Relaxed surfaces of Bi12SnO20 (I23)

Miller indices refer to the conventional cell with roughly a = 10.2 Å. A slab's termination, or an adsorbate's site, needn't be the most stable one. Unless it was free, the lattice is the bulk crystal's, which may come from another functional.

A (100) slab with Bi10O14 beyond the crystal's formula (34 Bi, 54 O and 2 Sn atoms), relaxed in r2SCAN:
90
Lattice="10.2597 0 0 0 10.2597 0 0 0 30.0947" pbc="T T F"
O 3.555 2.242 7.814
Bi 1.643 3.118 7.879
O 7.194 5.541 8.782
O 2.612 4.656 8.883
Bi 3.332 0.263 9.102
Bi 5.403 6.77 9.22
Bi 7.103 10.163 9.221
O 1.521 1.562 9.302
Bi 5.041 3.354 9.283
O 8.369 8.523 9.33
O 5.481 8.886 9.576
O 10.06 3.661 9.794
O 0.139 6.501 9.908
O 4.916 1.36 10.003
Bi 8.389 5.046 10.385
O 3.287 7.005 10.51
O 6.986 3.235 10.577
Bi 10.079 8.471 10.563
Bi 1.83 5.41 10.685
Bi 10.193 1.817 10.875
O 2.683 10.134 11.11
O 7.631 0.256 11.196
O 4.117 3.935 11.207
O 6.1 6.442 11.229
Bi 3.393 8.348 12.243
O 1.333 2.487 12.318
O 8.952 7.896 12.292
Bi 6.843 2.046 12.374
Sn 5.125 5.166 12.39
Bi 3.257 1.676 12.639
O 1.442 7.696 12.592
O 8.843 2.604 12.715
Bi 7.015 8.651 12.658
O 6.316 4.1 13.506
O 3.973 6.215 13.56
O 2.554 0.055 13.883
O 7.73 10.177 13.987
Bi 8.463 5.321 14.192
Bi 1.81 4.897 14.283
O 7.094 7.078 14.289
Bi 0.305 8.463 14.276
O 3.123 3.133 14.403
Bi 10.001 1.777 14.456
O 10.158 6.53 14.969
O 5.04 8.878 15.026
O 5.232 1.4 15.126
O 0.09 3.748 15.069
Bi 5.389 6.907 15.638
O 2.007 8.263 15.692
O 8.296 1.948 15.806
Bi 4.825 3.333 15.818
Bi 3.32 10.026 15.812
Bi 6.926 0.191 15.903
O 7.659 5.047 16.108
O 2.576 5.185 16.211
O 1.156 1.085 16.535
O 9.074 9.23 16.589
Bi 8.375 3.522 17.437
O 6.547 7.734 17.38
O 3.688 2.566 17.503
Bi 1.873 6.805 17.456
Sn 0.005 0.036 17.705
Bi 8.547 7.176 17.72
O 6.438 2.766 17.803
O 3.797 7.617 17.777
Bi 1.737 3.218 17.852
O 9.289 1.312 18.866
O 7.759 5.386 18.899
O 1.013 9.065 18.888
O 2.446 5.004 18.985
Bi 5.197 6.947 19.22
Bi 3.3 0.28 19.41
Bi 5.311 3.342 19.532
O 8.404 8.365 19.517
O 1.843 1.876 19.585
Bi 7 10.176 19.71
O 0.214 6.49 20.092
O 4.991 1.371 20.187
O 5.33 8.791 20.301
O 9.909 3.756 20.518
O 7.021 3.393 20.765
O 3.608 6.691 20.793
Bi 0.089 8.484 20.812
Bi 9.986 1.64 20.875
Bi 8.287 5.033 20.874
Bi 1.798 5.393 20.993
O 2.518 9.786 21.212
O 8.196 0.411 21.313
Bi 3.487 8.248 22.216
O 1.575 7.372 22.28

A (100) slab with Bi10O14 beyond the crystal's formula (34 Bi, 54 O and 2 Sn atoms), relaxed in r2SCAN:
90
Lattice="10.2597 0 0 0 10.2597 0 0 0 30.0947" pbc="T T F"
O 3.794 2.333 7.719
Bi 1.876 3.102 7.696
O 2.517 4.839 8.598
O 7.566 5.252 8.879
Bi 3.485 0.221 9.106
Bi 5.325 3.367 9.144
Bi 6.228 6.946 9.105
Bi 7.012 0.032 9.324
O 1.743 1.716 9.275
O 7.942 8.232 9.428
O 5.36 9.067 9.6
O 10.121 3.525 9.835
O 5.103 1.38 9.895
O 0.023 6.33 10.076
O 3.018 7.2 10.379
O 7.156 2.962 10.515
Bi 1.976 5.371 10.527
Bi 8.559 4.751 10.603
Bi 9.901 8.27 10.647
Bi 0.196 1.717 10.821
O 4.223 4.009 10.938
O 2.742 0.001 11.087
O 6.248 6.526 11.214
O 7.704 0.115 11.262
Bi 3.289 8.339 12.137
O 1.448 2.51 12.327
Sn 5.161 5.2 12.255
Bi 6.964 1.978 12.433
O 8.831 7.811 12.397
O 1.262 7.907 12.524
Bi 3.37 1.729 12.69
O 8.971 2.525 12.68
Bi 6.894 8.615 12.724
O 6.378 4.103 13.368
O 3.939 6.237 13.414
O 2.548 0.191 13.918
O 7.738 10.136 14.007
Bi 8.431 5.381 14.193
Bi 1.838 4.949 14.264
Bi 0.216 8.526 14.337
O 7.064 7.108 14.395
Bi 10.116 1.827 14.45
O 3.135 3.186 14.458
O 10.147 6.583 15.003
O 5.012 8.923 15.031
O 5.243 1.453 15.091
O 0.118 3.793 15.064
Bi 5.273 6.957 15.644
O 1.995 8.316 15.637
O 8.325 1.978 15.7
Bi 4.914 3.397 15.758
Bi 3.292 10.079 15.83
Bi 6.958 0.251 15.902
O 7.652 5.006 16.088
O 2.582 5.321 16.176
O 1.191 1.107 16.681
O 9.012 9.233 16.727
Bi 8.496 3.485 17.371
Bi 1.76 6.859 17.404
O 6.419 7.655 17.414
O 3.867 2.777 17.571
O 6.559 2.682 17.698
Bi 8.425 7.108 17.662
Sn 10.229 0.071 17.84
O 3.682 7.64 17.768
Bi 1.841 3.209 17.957
O 7.685 5.245 18.833
O 9.141 1.396 18.881
O 2.388 5.131 19.008
O 0.907 9.139 19.157
Bi 4.934 6.847 19.274
Bi 5.488 3.14 19.448
Bi 6.83 9.881 19.492
Bi 3.154 0.241 19.568
O 8.234 8.092 19.579
O 2.112 2.07 19.716
O 5.107 1.2 20.019
O 0.027 6.51 20.2
O 5.269 8.654 20.26
O 10.03 3.937 20.495
O 7.447 3.102 20.667
Bi 8.378 5.162 20.771
O 3.386 6.846 20.82
Bi 9.162 1.816 20.99
Bi 1.645 5.351 20.989
Bi 10.064 8.497 20.951
O 7.823 0.122 21.216
O 2.613 9.969 21.497
O 1.336 7.463 22.376
Bi 3.253 8.232 22.399

A (100) slab with Bi12O16 beyond the crystal's formula (36 Bi, 56 O and 2 Sn atoms), relaxed in r2SCAN:
94
Lattice="10.2597 0 0 0 10.2597 0 0 0 30.0947" pbc="T T F"
O 3.387 2.145 7.857
Bi 1.328 2.995 7.914
Bi 8.931 7.265 7.914
O 6.872 8.115 7.857
O 2.581 4.519 8.752
O 7.679 5.741 8.752
Bi 3.239 0.218 9.107
Bi 4.724 3.34 9.133
Bi 5.536 6.92 9.133
Bi 7.02 10.041 9.107
O 1.337 1.321 9.25
O 8.923 8.939 9.25
O 10.151 3.745 9.395
O 0.108 6.515 9.395
O 4.753 1.42 10.008
O 5.506 8.84 10.008
Bi 8.544 4.769 10.415
Bi 1.716 5.491 10.415
O 6.971 3.264 10.484
O 3.289 6.996 10.484
Bi 9.985 1.504 10.922
Bi 0.274 8.755 10.922
O 7.592 0.21 11.139
O 3.969 3.991 11.091
O 6.29 6.269 11.091
O 2.668 10.05 11.139
Sn 5.13 5.13 12.22
Bi 6.745 2.013 12.258
O 1.177 2.335 12.318
O 9.083 7.925 12.318
Bi 3.514 8.247 12.258
Bi 3.122 1.628 12.592
Bi 7.138 8.632 12.592
O 8.728 2.511 12.758
O 1.532 7.749 12.758
O 6.234 4.05 13.417
O 4.026 6.209 13.417
O 2.557 0.063 13.953
O 7.703 10.197 13.953
Bi 1.778 4.92 14.238
Bi 8.482 5.339 14.238
O 3.078 3.149 14.315
O 7.182 7.111 14.315
Bi 9.916 1.777 14.448
Bi 0.344 8.483 14.448
O 0.084 3.751 15.021
O 10.176 6.508 15.021
O 5.213 1.378 15.074
O 5.046 8.881 15.074
Bi 4.786 3.353 15.647
Bi 5.473 6.907 15.647
O 8.208 1.981 15.78
O 2.052 8.279 15.78
Bi 6.908 0.209 15.856
Bi 3.352 10.05 15.856
O 7.687 5.067 16.141
O 2.573 5.193 16.141
O 1.104 1.08 16.678
O 9.156 9.18 16.678
O 3.598 2.619 17.336
O 6.661 7.641 17.336
Bi 8.252 3.502 17.503
Bi 2.008 6.758 17.503
O 6.307 2.795 17.777
Bi 1.615 3.117 17.837
Bi 8.644 7.143 17.837
O 3.953 7.465 17.777
Sn 0 0 17.875
O 9.099 1.139 19.004
O 2.462 4.92 18.956
O 7.797 5.34 18.956
O 1.16 9.12 19.004
Bi 4.856 3.626 19.173
Bi 5.404 6.634 19.173
O 1.841 1.866 19.611
O 8.418 8.393 19.611
Bi 3.414 0.361 19.679
Bi 6.846 9.898 19.679
O 9.883 3.71 20.087
O 0.377 6.55 20.087
O 5.022 1.385 20.7
O 5.238 8.875 20.7
O 6.466 3.809 20.845
O 3.793 6.451 20.845
Bi 9.854 1.79 20.961
Bi 8.369 4.911 20.988
Bi 1.891 5.348 20.988
Bi 0.406 8.469 20.961
O 7.711 0.611 21.342
O 2.549 9.649 21.342
Bi 6.458 2.135 22.181
O 8.517 2.985 22.238
O 1.742 7.275 22.238
Bi 3.801 8.124 22.181

A (100) slab with Bi4SnO8 beyond the crystal's formula (28 Bi, 48 O and 3 Sn atoms), relaxed in r2SCAN:
79
Lattice="10.2597 0 0 0 10.2597 0 0 0 26.9891" pbc="T T F"
O 3.814 3.989 7.364
O 6.445 6.271 7.364
Sn 5.13 5.13 8.194
Bi 3.096 2.222 8.403
Bi 7.164 8.038 8.403
O 1.157 2.771 8.464
O 9.103 7.488 8.464
Bi 6.719 1.836 8.826
Bi 3.541 8.424 8.826
O 8.52 2.756 9.086
O 1.739 7.504 9.086
O 6.108 3.931 9.428
O 4.152 6.328 9.428
O 2.602 0.014 9.705
O 7.658 10.245 9.705
Bi 10.195 1.882 10.072
Bi 8.509 5.103 10.122
Bi 1.751 5.157 10.122
Bi 0.065 8.378 10.072
O 3.241 3.136 10.324
O 7.018 7.124 10.324
O 5.7 1.594 10.747
O 4.559 8.666 10.747
O 0.065 3.81 10.933
O 10.195 6.45 10.933
Bi 4.971 3.394 11.623
Bi 5.288 6.866 11.623
Bi 7.188 0.082 11.74
Bi 3.072 10.178 11.74
O 8.527 1.723 11.881
O 1.733 8.537 11.881
O 7.638 4.804 12.018
O 2.622 5.456 12.018
O 1.184 1.082 12.324
O 9.076 9.178 12.324
O 3.776 2.553 13.282
O 6.484 7.707 13.282
Bi 8.421 3.263 13.386
Bi 1.838 6.996 13.386
Sn 0 0 13.495
Bi 1.838 3.263 13.603
Bi 8.421 6.996 13.603
O 6.484 2.553 13.707
O 3.776 7.707 13.707
O 9.076 1.082 14.665
O 1.184 9.178 14.665
O 2.622 4.804 14.971
O 7.638 5.456 14.971
O 1.733 1.723 15.108
O 8.527 8.537 15.108
Bi 3.072 0.082 15.249
Bi 7.188 10.178 15.249
Bi 5.288 3.394 15.366
Bi 4.971 6.866 15.366
O 10.195 3.81 16.056
O 0.065 6.45 16.056
O 4.559 1.594 16.242
O 5.7 8.666 16.242
O 7.018 3.136 16.665
O 3.241 7.124 16.665
Bi 0.065 1.882 16.917
Bi 1.751 5.103 16.867
Bi 8.509 5.157 16.867
Bi 10.195 8.378 16.917
O 7.658 0.014 17.284
O 2.602 10.245 17.284
O 4.152 3.931 17.561
O 6.108 6.328 17.561
O 1.739 2.756 17.903
O 8.52 7.504 17.903
Bi 3.541 1.836 18.163
Bi 6.719 8.424 18.163
O 9.103 2.771 18.525
O 1.157 7.488 18.525
Bi 7.164 2.222 18.586
Bi 3.096 8.038 18.586
Sn 5.13 5.13 18.795
O 6.445 3.989 19.625
O 3.814 6.271 19.625

A (111) slab (36 Bi, 60 O and 3 Sn atoms), relaxed in r2SCAN with the first 33 atoms held:
99
Lattice="14.5095 0 0 7.2547 12.5656 0 0 0 22.4985" pbc="T T F"
O 11.77 6.795 9.04
O 17.249 6.795 9.04
O 14.509 11.541 9.04
Bi 15.902 5.022 9.22
Bi 10.907 8.848 9.22
Bi 16.719 11.261 9.22
O 15.319 2.499 9.373
O 9.014 10.614 9.373
O 19.195 12.017 9.373
O 12.75 4.194 9.568
O 19.012 8.945 9.568
O 11.767 11.992 9.568
Bi 8.293 2.237 10.228
Bi 5.045 4.265 10.228
Bi 8.426 6.064 10.228
Sn 14.509 8.377 10.158
Bi 13.471 2.208 10.27
Bi 20.371 10.563 10.27
Bi 9.686 12.361 10.27
O 7.255 4.189 10.552
O 6.445 1.489 10.802
O 9.997 4.837 10.802
O 5.322 6.24 10.802
O 14.509 6.524 10.813
O 12.905 9.303 10.813
O 16.114 9.303 10.813
O 17.079 4.662 10.89
Bi 12.078 5.621 10.916
Bi 18.112 7.65 10.916
O 10.007 8.009 10.89
Bi 13.338 11.86 10.916
O 16.442 12.46 10.89
O 0 0 11.155
O 10.038 2.504 6.065
O 7.02 6.191 6.227
O 5.493 3.238 6.274
Bi 8.516 1.029 6.412
Bi 3.78 5.129 6.418
Bi 9.653 6.64 6.436
O 16.36 6.274 6.479
O 11.631 7.778 6.474
O 15.592 11.135 6.545
O 5.844 0.187 6.599
O 11.349 5.064 6.738
O 4.382 7.382 6.704
Sn 6.999 4.339 7.109
Bi 13.71 10.786 7.186
Bi 1.14 1.962 7.338
Bi 12.931 6.436 7.271
Bi 16.873 8.058 7.335
Bi 8.348 10.635 7.337
Bi 12.276 0.067 7.367
O 2.844 0.837 7.582
O 6.493 9.836 7.629
O 7.317 12.562 7.61
Bi 4.951 1.6 7.768
O 12.648 2.03 7.837
Bi 10.737 3.354 7.828
O 2.765 3.9 7.845
O 8.811 5.007 7.843
Bi 6.129 7.522 7.817
O 7.515 2.463 7.889
O 9.191 8.095 7.928
O 9.854 0.503 7.983
O 5.465 5.211 8.173
O 14.548 8.306 8.214
O 14.541 3.08 11.995
O 9.893 11.043 11.975
O 19.113 11.073 11.969
O 8.639 2.487 12.431
O 8.061 6.244 12.381
O 5.448 8.365 12.443
Bi 10.866 0.419 12.486
O 4.574 0.587 12.498
Bi 2.174 2.966 12.52
O 11.713 3.68 12.52
O 5.099 3.897 12.473
Bi 8.711 9.232 12.497
Bi 15.393 6.35 12.987
Bi 12.294 8.63 12.987
Bi 15.821 10.172 12.979
Sn 14.508 0.012 13.123
Bi 6.391 2.325 13.099
Bi 9.385 4.377 13.065
Bi 6.069 5.896 13.084
O 13.523 5.648 13.418
O 14.499 8.385 13.37
O 17.359 8.902 13.418
O 12.624 10.599 13.413
O 1.641 0.97 13.602
O 12.859 0.958 13.595
O 7.275 10.677 13.603
Bi 19.292 9.835 13.749
Bi 13.372 3.508 13.773
Bi 10.863 11.827 13.765
O 7.281 4.213 13.931
O 16.003 4.3 13.904
O 10.201 9.152 13.879
O 17.322 11.718 13.87

A (111) slab (36 Bi, 60 O and 3 Sn atoms), relaxed in r2SCAN with the first 33 atoms held:
99
Lattice="14.5095 0 0 7.2547 12.5656 0 0 0 22.4985" pbc="T T F"
O 10.038 2.504 6.066
O 7.02 6.191 6.229
O 5.493 3.238 6.275
Bi 8.516 1.029 6.413
Bi 3.78 5.129 6.42
Bi 9.653 6.64 6.437
O 16.36 6.274 6.48
O 11.631 7.778 6.475
O 15.592 11.135 6.547
O 5.844 0.187 6.6
O 11.349 5.064 6.739
O 4.382 7.382 6.706
Sn 6.999 4.339 7.11
Bi 13.71 10.786 7.187
Bi 1.14 1.962 7.339
Bi 12.931 6.436 7.272
Bi 16.873 8.058 7.337
Bi 8.348 10.635 7.338
Bi 12.276 0.067 7.369
O 2.844 0.837 7.583
O 6.493 9.836 7.63
O 7.317 12.562 7.612
Bi 4.951 1.6 7.769
O 12.648 2.03 7.838
Bi 10.737 3.354 7.829
O 2.765 3.9 7.846
O 8.811 5.007 7.844
Bi 6.129 7.522 7.818
O 7.515 2.463 7.891
O 9.191 8.095 7.929
O 9.854 0.503 7.984
O 5.465 5.211 8.174
O 14.548 8.306 8.215
O 11.988 6.835 9.127
O 17.109 6.922 9.116
O 14.458 11.513 9.061
Bi 15.958 5.059 9.245
Bi 10.901 8.731 9.203
Bi 16.62 11.292 9.194
O 15.333 2.412 9.342
O 9.005 10.679 9.309
O 19.299 11.971 9.316
O 19.1 8.893 9.612
O 11.745 12.082 9.614
O 12.925 4.192 9.701
Bi 13.422 2.139 10.217
Bi 8.39 2.32 10.192
Bi 4.976 4.161 10.231
Bi 8.383 6.105 10.219
Sn 14.486 8.326 10.168
Bi 20.507 10.498 10.2
Bi 9.66 12.473 10.217
O 7.24 4.176 10.295
O 17.182 4.639 10.882
O 9.926 7.922 10.862
O 15.922 9.451 10.946
O 16.434 12.495 10.901
O 6.552 1.59 10.982
O 9.885 4.825 10.971
O 5.358 6.087 11.04
O 14.721 6.54 10.992
O 12.828 9.075 10.955
O 7.298 12.52 10.992
Bi 18.288 7.728 11.134
Bi 13.199 11.967 11.078
Bi 12.141 5.423 11.17
O 9.836 11.075 11.916
O 19.23 11.105 11.904
O 14.597 2.908 11.974
Bi 10.9 0.407 12.368
O 8.648 2.574 12.436
O 7.987 6.154 12.409
Bi 8.693 9.258 12.435
O 4.554 0.532 12.48
Bi 2.204 2.894 12.502
O 11.834 3.617 12.458
O 5.197 3.807 12.496
O 5.455 8.408 12.456
Sn 0.02 0.001 12.97
Bi 15.762 10.17 13.029
Bi 15.438 6.365 13.083
Bi 12.325 8.569 13.056
Bi 6.502 2.27 13.157
Bi 9.324 4.449 13.15
Bi 6.027 5.788 13.179
O 17.389 8.938 13.346
O 13.56 5.568 13.359
O 12.615 10.578 13.384
O 1.669 0.909 13.53
O 12.92 0.966 13.511
O 14.512 8.358 13.486
O 7.269 10.691 13.535
Bi 19.278 9.96 13.742
Bi 13.496 3.395 13.772
O 10.173 9.26 13.838
Bi 10.798 11.733 13.756
O 17.45 11.691 13.794
O 15.943 4.167 13.9
O 7.304 4.181 14.054

A (111) slab (36 Bi, 60 O and 3 Sn atoms), relaxed in r2SCAN with the first 33 atoms held:
99
Lattice="14.5095 0 0 7.2547 12.5656 0 0 0 22.4985" pbc="T T F"
O 7.281 4.213 6.066
O 16.003 4.3 6.093
O 10.201 9.152 6.118
O 17.322 11.718 6.128
Bi 13.372 3.508 6.224
Bi 19.292 9.835 6.248
Bi 10.863 11.827 6.233
O 1.641 0.97 6.395
O 12.859 0.958 6.402
O 7.275 10.677 6.394
O 13.523 5.648 6.58
O 14.499 8.385 6.627
O 17.359 8.902 6.579
O 12.624 10.599 6.584
Sn 14.508 0.012 6.874
Bi 6.391 2.325 6.898
Bi 9.385 4.377 6.932
Bi 6.069 5.896 6.913
Bi 15.393 6.35 7.01
Bi 12.294 8.63 7.01
Bi 15.821 10.172 7.018
Bi 10.866 0.419 7.512
O 4.574 0.587 7.499
Bi 2.174 2.966 7.477
O 11.713 3.68 7.477
O 5.099 3.897 7.524
Bi 8.711 9.232 7.501
O 8.639 2.487 7.566
O 8.061 6.244 7.616
O 5.448 8.365 7.555
O 14.541 3.08 8.002
O 9.893 11.043 8.022
O 19.113 11.073 8.028
Bi 18.222 7.736 8.845
Bi 12.166 5.525 8.9
Bi 13.242 11.867 8.891
O 7.296 12.5 8.877
O 5.349 6.142 8.967
O 14.451 6.522 9.035
O 6.568 1.606 9.051
O 9.812 4.799 9.09
O 17.104 4.833 9.132
O 9.961 7.951 9.135
O 12.934 9.18 9.087
O 16.014 9.545 9.075
O 9.193 0.097 9.267
Bi 9.621 12.428 9.722
Bi 8.494 2.129 9.756
Bi 13.413 2.178 9.82
Bi 4.733 4.276 9.817
Bi 8.486 6.278 9.8
Bi 20.52 10.579 9.764
Sn 14.63 8.34 9.864
O 12.941 4.227 10.317
O 11.719 11.922 10.3
O 7.014 4.35 10.374
O 19.057 8.892 10.358
O 15.317 2.414 10.676
O 16.422 7.421 10.715
O 8.984 10.686 10.72
O 19.369 12.036 10.715
Bi 10.933 8.746 10.844
Bi 15.889 5.091 10.863
O 11.878 6.769 10.851
O 14.429 11.575 10.887
Bi 16.632 11.343 10.974
O 4.333 5.816 11.406
O 14.104 8.526 11.763
Bi 4.955 1.379 11.854
Bi 5.748 7.587 11.926
O 9.234 7.905 11.98
O 9.976 0.531 12.115
O 12.74 2.052 12.136
O 2.686 3.738 12.086
O 6.449 9.934 12.136
O 7.836 2.322 12.241
O 2.894 0.779 12.253
Bi 10.797 3.413 12.287
O 8.996 5.024 12.31
Sn 7.126 4.222 12.39
O 0.13 0.003 12.525
Bi 13.015 6.546 12.621
Bi 12.4 0.086 12.699
Bi 1.293 2.035 12.684
Bi 8.282 10.645 12.693
Bi 13.661 10.834 12.746
Bi 16.653 8.082 12.753
O 5.339 3.335 12.883
O 16.319 6.1 13.123
O 15.633 11.173 13.232
O 5.839 0.272 13.324
O 11.449 5.154 13.336
O 6.379 5.818 13.314
O 18.719 7.8 13.27
Bi 3.951 5.062 13.368
O 11.623 7.84 13.414
Bi 9.775 6.651 13.603
Bi 8.68 1.041 13.726
O 10.23 2.494 14.046

A (111) slab with H2O added as an adsorbate (36 Bi, 2 H, 61 O and 3 Sn atoms), relaxed in r2SCAN with the first 33 atoms held:
102
Lattice="14.5095 0 0 7.2547 12.5656 0 0 0 22.4985" pbc="T T F"
O 10.038 2.504 6.066
O 7.02 6.191 6.229
O 5.493 3.238 6.275
Bi 8.516 1.029 6.413
Bi 3.78 5.129 6.42
Bi 9.653 6.64 6.437
O 16.36 6.274 6.48
O 11.631 7.778 6.475
O 15.592 11.135 6.547
O 5.844 0.187 6.6
O 11.349 5.064 6.739
O 4.382 7.382 6.706
Sn 6.999 4.339 7.11
Bi 13.71 10.786 7.187
Bi 1.14 1.962 7.339
Bi 12.931 6.436 7.272
Bi 16.873 8.058 7.337
Bi 8.348 10.635 7.338
Bi 12.276 0.067 7.369
O 2.844 0.837 7.583
O 6.493 9.836 7.63
O 7.317 12.562 7.612
Bi 4.951 1.6 7.769
O 12.648 2.03 7.838
Bi 10.737 3.354 7.829
O 2.765 3.9 7.846
O 8.811 5.007 7.844
Bi 6.129 7.522 7.818
O 7.515 2.463 7.891
O 9.191 8.095 7.929
O 9.854 0.503 7.984
O 5.465 5.211 8.174
O 14.548 8.306 8.215
O 11.977 6.834 9.127
O 17.121 6.929 9.124
O 14.462 11.517 9.053
Bi 10.896 8.741 9.205
Bi 16.616 11.277 9.177
O 15.341 2.421 9.342
Bi 15.973 5.059 9.253
O 9 10.674 9.308
O 19.295 11.974 9.32
O 19.127 8.887 9.636
O 11.747 12.032 9.582
O 12.931 4.205 9.689
Bi 13.432 2.149 10.213
Bi 8.371 2.287 10.156
Bi 8.385 6.076 10.209
Sn 14.485 8.319 10.168
Bi 20.519 10.521 10.201
Bi 9.694 12.461 10.225
Bi 4.994 4.154 10.264
O 7.257 4.167 10.258
O 2.684 4.641 10.895
O 9.927 7.942 10.875
O 15.924 9.448 10.925
O 16.431 12.461 10.899
O 6.55 1.576 10.961
O 9.916 4.831 10.958
O 14.73 6.536 10.998
O 12.825 9.055 10.962
O 7.276 12.538 10.985
Bi 12.152 5.443 11.148
O 5.379 6.093 11.054
Bi 18.306 7.722 11.144
Bi 13.189 11.981 11.075
O 9.782 11.041 11.913
O 19.206 11.11 11.921
O 14.6 2.927 11.975
Bi 10.918 0.452 12.297
O 4.448 0.472 12.373
O 8.66 2.587 12.392
O 8.009 6.104 12.408
Bi 8.694 9.207 12.426
Bi 2.206 2.892 12.51
O 11.835 3.636 12.465
O 5.273 3.817 12.502
O 5.48 8.398 12.499
Sn 0.009 0.007 12.962
Bi 15.758 10.2 12.986
Bi 9.379 4.428 13.143
Bi 15.448 6.368 13.087
Bi 12.345 8.568 13.068
Bi 6.616 2.268 13.227
Bi 6.059 5.754 13.202
O 17.411 9.027 13.326
O 13.571 5.587 13.382
O 12.617 10.578 13.395
O 1.651 0.913 13.538
O 12.917 0.986 13.508
O 14.538 8.385 13.464
O 7.222 10.688 13.508
Bi 19.347 9.964 13.735
Bi 10.777 11.707 13.732
Bi 13.498 3.404 13.775
O 10.172 9.247 13.831
O 17.358 11.905 13.806
O 15.952 4.176 13.903
O 7.353 4.15 14.101
H 9.143 0.354 14.591
O 8.487 1.036 14.948
H 8.515 0.955 15.904

A (111) slab with H2O added as an adsorbate (36 Bi, 2 H, 61 O and 3 Sn atoms), relaxed in r2SCAN with the first 33 atoms held:
102
Lattice="14.5095 0 0 7.2547 12.5656 0 0 0 22.4985" pbc="T T F"
O 7.281 4.213 6.066
O 16.003 4.3 6.093
O 10.201 9.152 6.118
O 17.322 11.718 6.128
Bi 13.372 3.508 6.224
Bi 19.292 9.835 6.248
Bi 10.863 11.827 6.233
O 1.641 0.97 6.395
O 12.859 0.958 6.402
O 7.275 10.677 6.394
O 13.523 5.648 6.58
O 14.499 8.385 6.627
O 17.359 8.902 6.579
O 12.624 10.599 6.584
Sn 14.508 0.012 6.874
Bi 6.391 2.325 6.898
Bi 9.385 4.377 6.932
Bi 6.069 5.896 6.913
Bi 15.393 6.35 7.01
Bi 12.294 8.63 7.01
Bi 15.821 10.172 7.018
Bi 10.866 0.419 7.512
O 4.574 0.587 7.499
Bi 2.174 2.966 7.477
O 11.713 3.68 7.477
O 5.099 3.897 7.524
Bi 8.711 9.232 7.501
O 8.639 2.487 7.566
O 8.061 6.244 7.616
O 5.448 8.365 7.555
O 14.541 3.08 8.002
O 9.893 11.043 8.022
O 19.113 11.073 8.028
Bi 18.206 7.75 8.823
Bi 12.138 5.508 8.926
Bi 13.248 11.874 8.869
O 7.259 12.515 8.877
O 5.368 6.147 9.003
O 6.567 1.619 9.062
O 17.189 4.748 9.066
O 9.824 4.798 9.09
O 14.476 6.519 9.059
O 9.989 7.999 9.099
O 12.96 9.197 9.084
O 16.037 9.533 9.055
O 9.215 0.079 9.266
Bi 20.511 10.618 9.705
Bi 13.482 2.147 9.793
Bi 8.487 2.156 9.793
Bi 4.78 4.248 9.772
Bi 9.649 12.403 9.755
Bi 8.437 6.185 9.887
Sn 14.644 8.34 9.879
O 19.01 8.977 10.293
O 11.736 11.908 10.304
O 12.78 4.158 10.393
O 7.079 4.356 10.424
O 15.341 2.362 10.712
O 8.986 10.645 10.711
O 19.326 12 10.728
O 16.428 7.534 10.776
Bi 10.924 8.776 10.785
O 14.446 11.518 10.843
O 11.827 6.767 10.855
Bi 16.659 11.323 10.917
Bi 16.202 5.154 10.986
O 3.937 5.683 11.355
Bi 5.74 7.701 11.826
O 14.07 8.553 11.774
Bi 4.9 1.469 11.87
O 7.778 2.231 12.069
Bi 10.938 3.378 12.104
O 9.048 5.165 12.05
O 9.233 8.054 12.058
O 9.924 0.469 12.156
O 12.707 2.006 12.175
O 6.459 9.785 12.215
O 2.879 0.698 12.303
O 2.671 3.598 12.33
Sn 7.246 4.191 12.534
O 7.318 12.442 12.472
Bi 13.037 6.497 12.569
Bi 13.549 10.813 12.634
Bi 12.385 0.019 12.719
Bi 1.268 1.966 12.732
Bi 8.313 10.547 12.696
Bi 16.637 8.13 12.835
O 5.375 3.353 12.916
O 6.252 5.865 13.114
O 16.334 6.151 13.225
O 18.721 7.858 13.183
O 5.941 0.338 13.251
O 11.5 5.038 13.266
O 15.471 11.194 13.289
Bi 4.042 5.07 13.416
Bi 9.795 6.611 13.538
O 11.662 7.724 13.476
Bi 8.414 0.901 13.624
O 10.338 2.436 13.993
O 8.046 3.863 14.408
H 9.868 3.119 14.501
H 7.442 4.218 15.067
